Relaxed structures from a DFT study of the reaction Si-CH3 + HF → Si-F + CH4 of one molecule with one Si-CH3 bond in organosilicate glass (SiCOH) with two methyl groups to three Si (modelled as Si27C18O45H54)

They can include metastable forms, forms that only their symmetry keeps from distorting, and reference structures, such as a clean host or a free molecule. Many lattices were held, and may come from another functional. Learned potentials proposed many of the starting structures, and made any amorphous part.

A cell of the film after the reaction, with the volatile product taken out (17 C, 1 F, 51 H, 45 O and 27 Si atoms), relaxed in r2SCAN+rVV10:
141
Lattice="12.0142 -0.9735 0.2358 -0.9962 12.2226 0.3549 0.2379 0.334 12.0871" pbc="T T T"
H 6.106 2.767 0.381
Si 8.537 6.175 0.42
H 1.107 8.852 0.409
O 10.099 5.775 0.478
O 0.557 6.088 0.48
H 3.603 1.669 0.681
Si 2.043 5.489 0.712
H 7.779 2.461 0.877
O 4.133 8.797 1.038
H 9.959 9.709 1.48
Si 11.223 5.38 1.583
H 9.333 11.343 1.746
O 7.946 6.015 1.92
H -0.514 8.692 2.107
C 9.791 10.483 2.237
O 2.303 5.272 2.285
O 10.806 4.007 2.351
H 11.487 1.011 2.543
O 5.772 7.361 2.516
Si 4.619 8.493 2.539
C -0.569 7.705 2.577
H 10.763 10.804 2.623
H 9.751 1.222 2.789
Si 7.275 7.019 2.981
H 1.316 10.04 3.009
O 8.127 8.377 3.114
H 0.342 7.556 3.168
O 5.17 9.865 3.191
C 10.732 1.351 3.259
O 3.393 7.949 3.439
H 7.326 3.706 3.497
H 10.607 6.738 3.518
H 3.138 2.555 3.553
Si 8.737 9.807 3.586
Si 11.042 3.108 3.695
H 7.626 1.982 3.791
Si 2.083 4.756 3.814
H 2.513 11.038 3.844
H 0.818 11.545 3.821
C 1.481 10.674 3.885
H 5.761 0.342 3.994
H 4.312 3.826 3.958
O 0.547 4.285 3.993
O 7.492 10.79 3.991
H 10.781 0.701 4.137
C 3.309 3.44 4.173
C 7.36 2.932 4.269
O 7.25 6.229 4.383
Si 5.976 10.439 4.487
H 6.357 2.823 4.691
C 6.084 -0.323 4.8
O 2.314 6.02 4.824
O 10.05 3.628 4.872
Si 3.082 7.426 4.944
O 9.615 9.567 4.931
F 1.137 1.488 5.147
H 3.275 3.131 5.221
H 6.702 0.254 5.492
O -0.326 9.121 5.494
Si 1.16 9.776 5.459
Si 8.6 3.369 5.561
O 6.089 9.259 5.615
O 2.19 8.538 5.69
H 4.194 11.57 5.698
O 9.326 7.066 5.798
O 4.442 7.228 5.809
Si 7.93 6.259 5.852
Si 10.128 8.458 5.984
O 8.178 4.747 6.337
Si 0.588 1.771 6.613
Si 5.634 8.031 6.562
H 7.805 11.251 6.624
O 11.019 1.008 6.733
O 8.687 2.193 6.673
O 1.335 10.808 6.694
H 4.995 4.864 6.822
O 6.881 7.022 6.821
O 1.329 3.093 7.168
H 5.732 3.323 7.283
Si 9.543 1.041 7.436
H 1.231 6.202 7.419
O 0.931 0.494 7.524
O 9.924 9.043 7.471
H 4.007 3.599 7.564
C 4.992 4.074 7.58
C 7.742 11.624 7.651
H 2.885 5.76 7.845
O 5.182 8.541 8.029
H 6.689 11.648 7.951
Si 0.862 11.398 8.132
H 3.897 0.419 8.221
C 1.848 5.728 8.189
H 8.264 10.899 8.283
H 11.145 6.39 8.41
Si 1.237 4.027 8.514
O -0.064 10.309 8.91
O 9.703 1.42 9.009
Si 10.469 8.674 8.97
H 1.77 6.331 9.102
H 9.542 6.408 9.142
C 2.352 11.85 9.098
O 11.698 3.139 9.2
C 10.543 6.853 9.2
H 3.025 10.997 9.232
Si 5.442 4.689 9.263
O 5.346 6.304 9.406
Si 5.537 7.896 9.488
O 6.946 4.169 9.581
O 2.084 3.247 9.671
O 7.054 8.277 9.888
Si 10.447 2.483 9.996
O 9.446 9.406 10
H 2.069 12.235 10.08
H 10.979 6.565 10.161
O 9.42 3.684 10.341
O 4.477 4.071 10.419
O 4.517 8.554 10.554
H 1.451 9.018 10.738
H 7.071 11.261 10.752
Si 3.089 3.425 10.938
Si 7.934 4.052 10.86
Si 8.111 9.051 10.855
H 4.121 1.204 11.219
H 11.635 0.768 11.299
C 11.002 1.632 11.53
O 7.981 5.539 11.513
H 2.177 10.419 11.541
C 1.995 9.345 11.63
C 7.387 10.586 11.554
H 7.278 1.817 11.681
C 3.41 1.819 11.778
H 2.489 1.244 11.92
Si 3.577 8.447 11.87
O 2.398 4.424 12.018
H 10.14 1.279 12.107
C 7.339 2.826 12.103
O 8.57 8.042 12.051
H 11.571 2.321 12.164
O 3.358 6.871 12.209
H 6.516 10.363 12.179
H 8.124 11.117 12.163

A cell of the film after the reaction, with the volatile product taken out (17 C, 1 F, 51 H, 45 O and 27 Si atoms), relaxed in r2SCAN+rVV10:
141
Lattice="12.0142 -0.9735 0.2358 -0.9962 12.2226 0.3549 0.2379 0.334 12.0871" pbc="T T T"
H 6.109 2.771 0.396
Si 8.541 6.175 0.418
H 1.117 8.864 0.417
O 10.103 5.773 0.475
O 0.566 6.114 0.495
H 3.558 1.677 0.705
Si 2.049 5.507 0.711
H 7.785 2.462 0.88
O 4.139 8.802 1.038
H 9.953 9.699 1.47
Si 11.221 5.386 1.587
H 9.335 11.336 1.735
O 7.952 6.015 1.919
H -0.526 8.695 2.124
C 9.793 10.476 2.226
O 10.811 4.006 2.345
O 2.33 5.285 2.28
H 11.541 1.02 2.525
O 5.775 7.358 2.512
Si 4.626 8.494 2.537
H 10.768 10.794 2.606
H 9.8 1.201 2.766
C 11.426 6.733 2.825
Si 7.278 7.017 2.979
H 1.315 10.032 3.003
O 8.127 8.376 3.117
C 10.777 1.343 3.24
H 0.315 7.553 3.191
O 5.182 9.862 3.193
O 3.398 7.953 3.436
H 3.145 2.554 3.549
H 7.349 3.7 3.485
H 10.58 6.737 3.52
Si 8.743 9.807 3.582
Si 11.062 3.102 3.683
H 7.643 1.975 3.784
Si 2.104 4.762 3.805
H 2.52 11.027 3.828
H 0.828 11.544 3.809
H 4.329 3.819 3.941
C 1.486 10.67 3.875
H 5.766 0.335 3.994
O 0.566 4.292 3.977
O 7.502 10.793 3.989
H 10.835 0.691 4.115
C 3.325 3.441 4.164
C 7.38 2.926 4.26
O 7.253 6.225 4.38
Si 5.988 10.437 4.488
H 6.375 2.821 4.68
C 6.093 -0.327 4.801
O 2.33 6.02 4.823
O 10.071 3.61 4.867
Si 3.092 7.429 4.942
O 9.624 9.568 4.925
F 1.154 1.497 5.151
H 3.295 3.137 5.213
H 6.712 0.255 5.489
O -0.32 9.122 5.492
Si 1.167 9.777 5.453
Si 8.618 3.362 5.553
O 6.107 9.259 5.618
O 2.196 8.539 5.687
H 4.205 11.566 5.702
Si 7.939 6.255 5.846
O 9.332 7.068 5.79
O 4.454 7.234 5.803
Si 10.134 8.459 5.979
O 8.198 4.743 6.325
Si 0.601 1.776 6.617
Si 5.648 8.029 6.561
H 7.808 11.246 6.623
O 11.029 0.995 6.735
O 8.7 2.188 6.667
O 1.34 10.813 6.685
H 4.989 4.876 6.833
O 6.89 7.013 6.819
O 1.329 3.107 7.169
H 5.716 3.329 7.289
Si 9.551 1.035 7.434
H 1.225 6.22 7.438
O 0.959 0.504 7.529
O 9.928 9.042 7.466
H 3.993 3.614 7.568
C 4.981 4.084 7.588
C 7.746 11.62 7.649
H 2.879 5.772 7.854
H 6.694 11.647 7.95
O 5.193 8.533 8.028
Si 0.877 11.397 8.128
H 3.94 0.377 8.204
C 1.844 5.74 8.203
H 8.267 10.894 8.281
H 11.155 6.388 8.408
Si 1.232 4.037 8.517
O -0.057 10.313 8.902
O 9.706 1.417 9.006
Si 10.477 8.674 8.964
H 1.77 6.336 9.12
H 9.549 6.41 9.135
C 2.375 11.829 9.092
O 11.693 3.146 9.201
C 10.55 6.853 9.195
H 3.027 10.961 9.235
Si 5.433 4.689 9.275
O 5.339 6.304 9.425
Si 5.541 7.896 9.492
O 6.937 4.167 9.589
O 2.076 3.252 9.673
O 7.061 8.271 9.888
Si 10.444 2.483 9.994
O 9.454 9.402 9.997
H 2.102 12.232 10.069
H 10.983 6.566 10.159
O 9.414 3.681 10.34
O 4.47 4.062 10.429
O 4.525 8.57 10.551
H 1.452 9.044 10.744
H 7.105 11.268 10.739
Si 3.073 3.43 10.945
Si 7.93 4.052 10.863
Si 8.118 9.049 10.853
H 11.627 0.764 11.296
H 4.057 1.186 11.253
C 10.996 1.629 11.528
O 7.982 5.541 11.512
C 7.395 10.587 11.547
C 2.001 9.363 11.635
H 2.183 10.438 11.555
H 7.274 1.82 11.688
C 3.363 1.827 11.803
H 2.426 1.278 11.949
Si 3.583 8.461 11.866
O 2.385 4.443 12.013
H 10.131 1.276 12.1
C 7.339 2.829 12.111
O 8.576 8.042 12.051
H 11.565 2.314 12.167
O 3.362 6.882 12.192
H 6.508 10.373 12.152
H 8.125 11.108 12.173

A cell of the film after the gas was taken out (18 C, 54 H, 45 O and 27 Si atoms), relaxed in r2SCAN+rVV10:
144
Lattice="12.0142 -0.9735 0.2358 -0.9962 12.2226 0.3549 0.2379 0.334 12.0871" pbc="T T T"
H 6.123 2.791 0.327
O 0.529 6.116 0.345
H 3.554 1.649 0.576
Si 2.018 5.531 0.587
H 7.802 2.501 0.812
O 4.09 8.799 0.961
H 9.967 9.742 1.421
Si 11.204 5.449 1.45
H 9.215 11.33 1.627
O 7.952 6.041 1.829
H -0.428 8.753 1.969
O 10.757 4.097 2.238
O 2.286 5.385 2.169
C 9.735 10.526 2.15
H 11.374 1.048 2.415
O 5.763 7.371 2.409
C -0.565 7.774 2.438
Si 4.615 8.508 2.449
H 10.677 10.936 2.526
H 9.653 1.376 2.6
Si 7.262 7.031 2.89
H 1.553 9.798 2.938
O 8.106 8.393 3.045
C 10.621 1.436 3.108
H 0.3 7.576 3.08
O 5.186 9.886 3.073
H 10.575 6.859 3.332
H 3.357 2.772 3.383
H 7.35 3.692 3.388
O 3.411 7.978 3.385
H 0.678 11.256 3.435
Si 8.721 9.821 3.514
Si 11.003 3.176 3.562
H 7.621 1.97 3.726
Si 2.054 4.851 3.686
C 1.472 10.56 3.717
H 2.416 11.116 3.733
O 0.536 4.3 3.811
H 5.736 0.339 3.906
H 10.586 0.781 3.984
H 4.328 4.128 3.979
O 7.482 10.793 3.96
H 1.062 2.034 4.098
C 3.36 3.62 4.074
C 7.372 2.935 4.179
O 7.223 6.232 4.287
Si 5.952 10.438 4.404
H 0.595 0.381 4.528
H 6.366 2.854 4.602
C 6.046 -0.331 4.714
O 2.202 6.106 4.721
H 2.245 0.936 4.84
C 1.197 1.245 4.835
O 10.055 3.685 4.778
O 9.645 9.572 4.829
Si 3.059 7.458 4.879
H 3.274 3.244 5.097
H 6.652 0.244 5.42
O -0.332 9.08 5.395
Si 1.136 9.778 5.354
Si 8.609 3.385 5.471
O 6.023 9.237 5.512
O 2.215 8.595 5.646
H 4.149 11.555 5.596
O 9.296 7.079 5.696
O 4.405 7.183 5.743
Si 7.906 6.263 5.756
Si 10.128 8.45 5.887
O 8.162 4.756 6.246
Si 0.617 1.732 6.509
Si 5.597 8.012 6.474
O 1.248 10.866 6.545
H 7.77 11.284 6.531
O 8.715 2.208 6.574
O 11.029 0.991 6.692
O 6.856 7.019 6.728
H 4.929 4.882 6.769
O 1.336 3.091 7.062
H 5.731 3.365 7.199
H 1.205 6.214 7.302
Si 9.548 1.049 7.359
O 9.933 9.043 7.371
O 0.951 0.519 7.548
H 4.002 3.574 7.516
C 4.969 4.085 7.517
C 7.723 11.642 7.564
H 2.859 5.778 7.733
O 5.151 8.531 7.937
H 6.674 11.67 7.88
H 3.982 0.29 8.019
Si 0.858 11.396 8.04
C 1.821 5.74 8.073
H 8.249 10.904 8.176
H 11.125 6.367 8.282
Si 1.218 4.033 8.394
O -0.042 10.272 8.802
O 9.662 1.442 8.934
Si 10.482 8.657 8.867
C 2.421 11.756 8.931
H 1.737 6.341 8.987
H 9.523 6.404 9.021
H 3.051 10.866 9.032
O 11.677 3.149 9.081
C 10.532 6.832 9.078
Si 5.428 4.696 9.2
O 5.348 6.313 9.344
Si 5.543 7.907 9.396
O 6.929 4.165 9.514
O 2.062 3.29 9.58
O 7.071 8.295 9.745
Si 10.436 2.503 9.898
O 9.473 9.389 9.911
H 2.219 12.161 9.925
H 10.967 6.53 10.036
O 9.42 3.711 10.263
O 4.46 4.086 10.358
O 4.558 8.591 10.477
H 1.477 9.078 10.583
H 7.136 11.315 10.567
Si 8.106 9.075 10.732
Si 7.931 4.07 10.783
Si 3.058 3.445 10.852
H 4.044 1.2 11.102
H 11.628 0.781 11.185
C 11.011 1.653 11.427
O 7.965 5.565 11.422
H 2.187 10.46 11.431
C 7.383 10.63 11.385
C 2.001 9.385 11.492
H 7.297 1.838 11.632
C 3.35 1.823 11.674
H 2.417 1.266 11.81
Si 3.571 8.475 11.757
H 10.156 1.313 12.021
H 11.602 2.337 12.047
C 7.355 2.852 12.044
O 2.378 4.436 11.95
O 3.329 6.893 12.047
O 8.503 8.081 11.963
H 6.47 10.431 11.957
H 8.096 11.141 12.038
H 1.33 9.212 12.339
O 10.322 6.19 12.435
Si 8.75 6.552 12.406

A cell of the film with the gas or its products, at a minimum along the reaction's path (18 C, 1 F, 55 H, 45 O and 27 Si atoms), relaxed in r2SCAN+rVV10:
146
Lattice="12.1381 -0.1756 0.0355 -0.1779 12.2876 0.3125 0.0369 0.3095 12.2571" pbc="T T T"
O -0.001 0.913 0.036
H 10.829 5.109 0.288
H 4.054 9.585 0.639
C 4.482 10.591 0.552
O 1.955 11.768 0.649
H 9.299 3.121 0.697
C 9.912 2.238 0.895
O 4.14 1.04 1.006
Si 10.636 9.354 0.975
H 5.492 10.572 0.968
H 9.239 1.402 1.121
O 7.108 4.555 1.141
C 11.36 5.182 1.241
O 4.591 6.826 1.22
Si 5.515 1.828 1.278
H 12.044 4.331 1.3
H 8.26 8.943 1.349
O 11.711 10.554 1.26
Si 0.134 6.935 1.38
H 8.615 10.677 1.39
Si 3.385 11.803 1.392
O 11.216 7.978 1.597
C 8.985 9.691 1.689
O 6.637 0.791 1.844
H 10.499 2.438 1.797
H 10.62 5.087 2.043
O 5.358 3.036 2.352
Si 6.476 4.209 2.63
O 1.062 6.825 2.706
Si 4.918 6.837 2.797
H 8.995 9.663 2.782
O 3.186 11.502 2.977
O 5.812 8.149 3.144
O 5.743 5.525 3.219
O 6.401 10.71 3.241
O 8.622 0.04 3.387
H 8.365 2.829 3.4
O 2.155 9.129 3.354
Si 6.841 12.253 3.492
O 3.54 6.884 3.633
H 11.413 11.791 3.563
Si 2.072 7.549 3.724
C 7.79 3.675 3.787
H 0.41 1.478 3.877
H 2.093 2.021 3.986
H 8.483 4.501 3.98
H 0.779 3.193 4.148
Si 5.854 9.448 4.097
Si 2.943 10.349 4.072
H 10.848 10.256 4.199
H 10.834 6.025 4.32
C 1.083 2.168 4.389
O 6.28 0.55 4.492
C 11 11.31 4.454
O 4.365 9.792 4.631
H 7.347 3.373 4.74
H 10.731 7.752 4.673
Si 9.412 12.051 4.993
C 10.837 6.762 5.129
O 1.533 7.395 5.232
H 11.754 11.34 5.247
F 4.158 3.429 5.28
O 2.119 10.912 5.334
O 9.765 1.193 5.436
O 6.821 9.207 5.369
H 9.959 6.584 5.757
H 3.425 3.284 5.876
H 9.979 4.235 5.948
O 4.153 0.21 5.997
Si 5.76 0.362 6.033
O 8.668 11.006 5.993
Si 0.255 6.846 6.073
Si 1.086 1.947 6.216
O 0.585 5.305 6.496
H 5.904 2.721 6.64
Si 7.389 10.185 6.559
O 1.656 0.517 6.711
H 3.731 5.649 6.695
Si 2.614 11.696 6.686
Si 10.165 1.964 6.813
O 2.067 3.136 6.829
C 9.588 3.706 6.82
H 8.499 3.8 6.823
O 6.224 11.26 6.943
O 11.781 1.956 6.953
C 6.219 1.781 7.1
H 7.291 1.804 7.306
O 0.137 7.763 7.403
Si 1.67 4.597 7.487
H 8.751 8.523 7.638
H 9.984 4.2 7.714
C 3.218 5.573 7.66
H 3.588 9.777 7.832
H 3.006 6.585 8.019
C 7.891 9.12 7.962
O 9.504 1.16 8.057
H 5.702 1.685 8.062
C 2.846 10.541 8.087
H 7.085 8.434 8.232
H 1.908 10.043 8.34
H 3.904 5.101 8.373
H 8.192 9.687 8.846
O 0.898 4.354 8.892
Si 12.051 7.743 9.031
H 3.193 11.072 8.98
H 9.722 6.946 9.067
O 11.806 9.331 9.29
Si 9.476 0.406 9.486
H 7.012 11.825 9.501
H 7.279 4.268 9.631
H 10.846 5.668 9.57
C 10.631 6.74 9.641
O 1.294 7.477 9.736
O 10.147 11.309 9.651
H 2.152 1.745 10.03
H 7.209 0.962 10.247
H 3.384 3.013 10.193
H 6.362 7.76 10.175
C 7.566 12.328 10.3
Si 1.146 3.945 10.448
Si 11.234 10.367 10.375
H 8.201 5.483 10.528
O 10.184 1.34 10.602
C 2.431 2.644 10.591
C 7.768 4.48 10.589
H 8.587 3.764 10.708
H 10.418 6.983 10.688
O 0.292 11.449 10.977
O 11.841 3.327 11.092
Si 1.875 6.882 11.12
O 3.457 7.19 11.143
O 1.617 5.292 11.234
C 6.199 7.952 11.24
H 7.554 11.68 11.184
H 5.964 9.013 11.36
H 2.603 2.361 11.632
O 5.24 5.302 11.63
O 10.541 9.541 11.599
H 4.581 11.141 11.742
Si 11.048 2.073 11.759
H 7.144 7.755 11.761
Si 4.861 6.872 11.89
Si 6.542 4.366 11.951
O 6.065 2.806 12.14
O 1.124 7.602 12.362
Si 0.452 12.02 12.498

A cell of the film with the gas or its products, at a minimum along the reaction's path (18 C, 1 F, 55 H, 45 O and 27 Si atoms), relaxed in r2SCAN+rVV10:
146
Lattice="12.1381 -0.1756 0.0355 -0.1779 12.2876 0.3125 0.0369 0.3095 12.2571" pbc="T T T"
O 11.778 0.498 0.185
Si 0.246 11.561 0.38
H 10.765 4.833 0.459
H 9.122 3.097 0.585
H 3.782 9.557 0.641
C 4.237 10.553 0.571
C 9.616 2.149 0.804
H 8.847 1.379 0.921
H 5.264 10.488 0.94
O 1.739 11.8 0.88
Si 10.521 9.139 0.988
O 3.986 1.002 1.098
O 7.031 4.452 1.059
O 4.622 6.816 1.173
Si 5.399 1.75 1.268
O 11.626 10.293 1.345
H 12.068 4.124 1.411
C 11.351 4.948 1.375
Si 0.045 6.751 1.404
H 8.141 8.745 1.398
H 8.508 10.478 1.377
Si 3.222 11.769 1.507
O 11.048 7.729 1.577
O 6.524 0.669 1.733
C 8.875 9.499 1.7
H 10.121 2.255 1.769
H 10.663 4.848 2.222
O 5.346 2.936 2.379
Si 6.46 4.133 2.571
O 1.007 6.771 2.708
Si 4.9 6.768 2.756
H 8.904 9.505 2.795
O 3.13 11.434 3.096
O 8.557 -0.029 3.223
H 11.629 0.028 3.196
O 5.697 5.432 3.163
O 5.805 8.048 3.165
O 6.331 10.617 3.2
H 8.367 2.787 3.349
O 2.115 9.048 3.42
Si 6.772 12.165 3.388
O 3.504 6.794 3.564
C 7.814 3.659 3.707
Si 2.041 7.455 3.725
H 1.425 1.051 3.845
H 8.518 4.49 3.824
H 11.071 10.617 3.764
H 0.911 2.746 3.958
Si 5.838 9.359 4.096
Si 2.919 10.243 4.162
C 11.068 11.6 4.242
H 2.591 2.3 4.283
H 10.832 5.954 4.335
O 6.236 0.505 4.384
C 1.551 1.978 4.408
H 7.417 3.414 4.696
H 10.734 7.684 4.681
O 4.356 9.675 4.661
Si 9.39 12.05 4.808
C 10.835 6.694 5.14
H 11.764 11.552 5.086
O 1.544 7.235 5.24
O 9.528 1.163 5.325
O 6.84 9.156 5.343
O 2.125 10.755 5.466
O 8.811 10.85 5.742
H 9.954 6.524 5.766
Si 5.811 0.308 5.952
H 10.042 4.151 5.992
Si 0.243 6.785 6.1
Si 1.187 1.79 6.205
O 4.048 12.305 6.319
H 5.668 2.691 6.49
Si 7.529 10.15 6.451
O 11.753 1.669 6.62
O 0.517 5.256 6.606
H 4.128 7.173 6.582
Si 10.144 1.81 6.686
O 1.762 0.41 6.831
C 9.679 3.579 6.85
Si 2.68 11.559 6.786
C 6.161 1.819 6.933
H 8.599 3.73 6.931
O 6.445 11.304 6.857
H 7.232 2.013 7.01
O 1.914 3.03 6.983
H 5.412 8.141 7.346
C 4.788 7.253 7.449
O 0.119 7.758 7.387
H 5.42 6.364 7.503
Si 1.427 4.412 7.629
H 8.408 8.186 7.55
H 10.151 3.991 7.749
O 9.545 0.96 7.931
H 5.767 1.697 7.948
C 8.065 9.166 7.898
F 2.747 5.219 7.995
H 3.674 9.676 7.985
C 2.951 10.46 8.224
H 4.177 7.317 8.35
H 8.89 9.658 8.419
H 2.018 9.985 8.536
H 7.252 9.006 8.611
O 0.594 4.174 8.988
Si 12.001 7.67 9.017
H 9.616 7.03 9.076
H 3.332 11.036 9.075
O 11.819 9.254 9.343
Si 9.47 0.325 9.414
H 10.677 5.631 9.355
H 7.029 11.686 9.432
H 7.056 4.142 9.55
C 10.535 6.696 9.566
O 1.2 7.299 9.723
O 10.163 11.236 9.716
H 1.936 1.556 10.023
H 3.202 2.798 9.991
H 6.167 7.634 10.006
H 7.174 0.897 10.069
C 7.552 12.257 10.206
H 8.072 5.308 10.408
Si 11.214 10.257 10.439
O 10.133 1.366 10.465
C 2.303 2.461 10.521
Si 1.032 3.783 10.518
C 7.595 4.326 10.488
H 8.38 3.57 10.576
H 10.392 6.814 10.646
Si 1.781 6.732 11.114
C 6.066 7.892 11.065
H 5.805 8.953 11.135
O 0.26 11.308 11.105
H 7.525 11.677 11.136
O 1.602 5.13 11.226
O 3.338 7.129 11.178
O 11.806 3.185 11.317
H 2.6 2.2 11.541
H 7.043 7.752 11.542
O 5.135 5.249 11.6
O 10.464 9.4 11.607
Si 10.866 1.95 11.786
Si 4.782 6.826 11.838
H 4.298 11.138 11.768
Si 6.407 4.274 11.887
O 5.874 2.737 12.112
O 0.975 7.413 12.345

A cell of the film after the reaction, with the volatile product taken out (17 C, 1 F, 51 H, 45 O and 27 Si atoms), relaxed in r2SCAN+rVV10:
141
Lattice="12.1381 -0.1756 0.0355 -0.1779 12.2876 0.3125 0.0369 0.3095 12.2571" pbc="T T T"
O 11.847 0.56 0.124
Si 0.265 11.596 0.316
H 10.77 4.913 0.391
C 4.277 10.554 0.548
H 9.14 3.1 0.588
H 3.818 9.559 0.607
C 9.653 2.16 0.797
O 1.775 11.792 0.789
H 8.899 1.378 0.93
H 5.295 10.487 0.94
Si 10.531 9.189 0.978
O 4.012 1.001 1.068
O 7.028 4.474 1.078
O 4.616 6.811 1.185
Si 5.418 1.755 1.268
C 11.324 5.012 1.328
O 11.624 10.363 1.302
H 12.028 4.178 1.382
Si 0.043 6.801 1.41
H 8.151 8.791 1.357
H 8.512 10.526 1.36
Si 3.24 11.77 1.458
O 11.07 7.798 1.603
C 8.879 9.545 1.677
O 6.543 0.683 1.756
H 10.176 2.276 1.752
H 10.606 4.915 2.149
O 5.342 2.942 2.378
Si 6.45 4.142 2.585
O 0.992 6.765 2.724
Si 4.889 6.772 2.767
H 8.895 9.539 2.771
O 3.11 11.442 3.045
O 8.572 -0.038 3.248
O 5.684 5.436 3.183
O 5.795 8.056 3.167
O 6.337 10.623 3.207
H 8.363 2.795 3.351
O 2.098 9.058 3.389
Si 6.787 12.168 3.405
H 11.45 12.121 3.49
O 3.492 6.807 3.571
C 7.802 3.658 3.721
Si 2.029 7.47 3.725
H 1.243 1.059 3.901
H 8.502 4.491 3.855
H 11.013 10.457 3.858
H 0.932 2.799 4.083
Si 5.818 9.37 4.094
Si 2.896 10.263 4.121
H 2.562 2.154 4.316
H 10.843 5.896 4.337
C 11.052 11.468 4.272
O 6.255 0.5 4.408
C 1.498 1.948 4.48
O 4.329 9.697 4.634
H 7.402 3.395 4.704
H 10.725 7.628 4.665
Si 9.399 12.011 4.833
C 10.838 6.644 5.135
H 11.758 11.445 5.108
O 1.531 7.285 5.244
O 9.613 1.136 5.328
O 6.792 9.157 5.362
O 2.101 10.793 5.417
H 9.959 6.47 5.764
O 8.768 10.852 5.787
Si 5.801 0.308 5.968
H 10.106 4.115 5.971
Si 0.249 6.761 6.092
Si 1.192 1.756 6.287
O 4.036 12.312 6.304
H 5.678 2.695 6.487
O 0.582 5.226 6.547
Si 7.483 10.141 6.477
Si 10.161 1.791 6.714
O 11.77 1.634 6.753
C 9.709 3.567 6.829
Si 2.686 11.532 6.764
O 1.78 0.368 6.89
H 8.628 3.729 6.869
O 6.407 11.296 6.894
C 6.145 1.819 6.95
O 1.948 2.998 7.038
H 7.217 1.998 7.06
O 0.097 7.697 7.402
H 8.732 8.379 7.535
Si 1.498 4.429 7.604
H 10.154 3.995 7.734
H 3.629 9.516 7.768
O 9.484 0.964 7.936
F 2.83 5.248 7.896
C 8 9.111 7.896
H 5.718 1.711 7.953
C 2.996 10.338 8.118
H 7.149 8.565 8.31
H 2.058 9.913 8.488
H 8.472 9.693 8.691
O 0.673 4.276 8.978
Si 11.983 7.664 9.028
H 3.499 10.823 8.961
H 9.62 6.944 9.063
O 11.774 9.256 9.303
Si 9.431 0.328 9.42
H 10.717 5.612 9.484
H 6.973 11.724 9.464
H 7.088 4.18 9.568
C 10.533 6.684 9.607
O 1.195 7.35 9.75
O 10.106 11.228 9.707
H 1.985 1.633 10.03
H 6.143 7.668 10.016
H 7.153 0.93 10.11
H 3.238 2.888 10.072
C 7.514 12.282 10.235
H 8.082 5.353 10.44
Si 11.187 10.263 10.408
O 10.122 1.361 10.46
Si 1.04 3.848 10.515
C 7.616 4.365 10.51
C 2.319 2.535 10.555
H 8.411 3.619 10.599
H 10.348 6.883 10.669
O 0.238 11.329 11.046
Si 1.78 6.782 11.138
C 6.071 7.895 11.084
O 11.778 3.232 11.24
O 3.345 7.146 11.185
H 5.832 8.958 11.189
H 7.489 11.697 11.162
O 1.571 5.185 11.271
H 7.057 7.723 11.531
H 2.573 2.264 11.584
O 5.136 5.252 11.607
O 10.473 9.405 11.598
Si 10.882 1.98 11.749
H 4.362 11.141 11.746
Si 4.784 6.829 11.849
Si 6.42 4.291 11.901
O 5.911 2.745 12.119
O 0.998 7.483 12.373
